Relaxed structures from a DFT study of the reaction Ru(CH2CHCHCH2)(PhEt)* → Ru(CH2CHCHCH2)* + PhEt* on Ru(0001) precovered with 10.1 H per nm²

They can include metastable forms and reference structures, such as a clean host or a free molecule. Learned potentials proposed many of the starting structures, and made any amorphous part.

A slab (H16Ru100), relaxed in rev-vdW-DF2 with the first 50 atoms held:
116
Lattice="13.5531 0 0 -6.7765 11.7373 0 0 0 25" pbc="T T F"
Ru 0 1.565 6
Ru 2.711 1.565 6
Ru 5.421 1.565 6
Ru 8.132 1.565 6
Ru 10.842 1.565 6
Ru -1.355 3.912 6
Ru 1.355 3.912 6
Ru 4.066 3.912 6
Ru 6.777 3.912 6
Ru 9.487 3.912 6
Ru -2.711 6.26 6
Ru 0 6.26 6
Ru 2.711 6.26 6
Ru 5.421 6.26 6
Ru 8.132 6.26 6
Ru -4.066 8.607 6
Ru -1.355 8.607 6
Ru 1.355 8.607 6
Ru 4.066 8.607 6
Ru 6.776 8.607 6
Ru -5.421 10.955 6
Ru -2.711 10.955 6
Ru 0 10.955 6
Ru 2.711 10.955 6
Ru 5.421 10.955 6
Ru 1.355 0.782 8.138
Ru 4.066 0.782 8.138
Ru 6.777 0.782 8.138
Ru 9.487 0.782 8.138
Ru 12.198 0.782 8.138
Ru 0 3.13 8.138
Ru 2.711 3.13 8.138
Ru 5.421 3.13 8.138
Ru 8.132 3.13 8.138
Ru 10.843 3.13 8.138
Ru -1.355 5.477 8.138
Ru 1.355 5.477 8.138
Ru 4.066 5.477 8.138
Ru 6.777 5.477 8.138
Ru 9.487 5.477 8.138
Ru -2.711 7.825 8.138
Ru 0 7.825 8.138
Ru 2.711 7.825 8.138
Ru 5.421 7.825 8.138
Ru 8.132 7.825 8.138
Ru -4.066 10.172 8.138
Ru -1.355 10.172 8.138
Ru 1.355 10.172 8.138
Ru 4.066 10.172 8.138
Ru 6.777 10.172 8.138
Ru -1.355 3.918 10.25
Ru 0.001 1.565 10.264
Ru 2.712 1.564 10.259
Ru 5.423 1.565 10.264
Ru 8.132 1.566 10.268
Ru 10.843 1.564 10.264
Ru 1.353 3.909 10.263
Ru 4.067 3.912 10.262
Ru 6.777 3.914 10.265
Ru 9.492 3.912 10.265
Ru -2.71 6.259 10.27
Ru -0.003 6.258 10.258
Ru 2.711 6.261 10.268
Ru 5.426 6.256 10.263
Ru 8.139 6.262 10.26
Ru -4.065 8.601 10.26
Ru -1.357 8.606 10.258
Ru 1.357 8.608 10.269
Ru 4.068 8.605 10.27
Ru 6.781 8.605 10.258
Ru -5.415 10.951 10.263
Ru -2.714 10.955 10.263
Ru 0.001 10.956 10.269
Ru 2.713 10.953 10.27
Ru 5.423 10.954 10.27
Ru -0.037 3.149 12.342
Ru 10.868 3.15 12.34
Ru -1.364 5.472 12.324
Ru 6.814 5.495 12.344
Ru 9.486 5.485 12.325
Ru -2.72 7.82 12.324
Ru 8.14 7.821 12.322
Ru -4.062 10.131 12.345
Ru 1.336 0.773 12.392
Ru 4.066 0.759 12.39
Ru 6.783 0.778 12.392
Ru 9.506 0.796 12.392
Ru 12.198 0.798 12.364
Ru 2.692 3.143 12.388
Ru 5.442 3.14 12.392
Ru 8.147 3.164 12.365
Ru 1.323 5.471 12.362
Ru 4.085 5.491 12.392
Ru -0.032 7.804 12.36
Ru 2.71 7.826 12.393
Ru 5.457 7.82 12.363
Ru -1.374 10.146 12.361
Ru 6.796 10.143 12.363
Ru 1.354 10.169 12.393
Ru 4.073 10.169 12.395
H 0.021 0.009 13.426
H 8.131 0.006 13.429
H 10.848 0.025 13.434
H 4.059 2.347 13.401
H 1.331 2.361 13.41
H 6.778 2.37 13.425
H 9.514 2.401 13.417
H 2.689 4.69 13.415
H 5.444 4.707 13.421
H 1.303 7.012 13.42
H 4.085 7.03 13.427
H -0.05 9.357 13.422
H 2.706 9.386 13.439
H 5.469 9.364 13.432
H -4.073 11.717 13.412
H -1.378 11.722 13.423
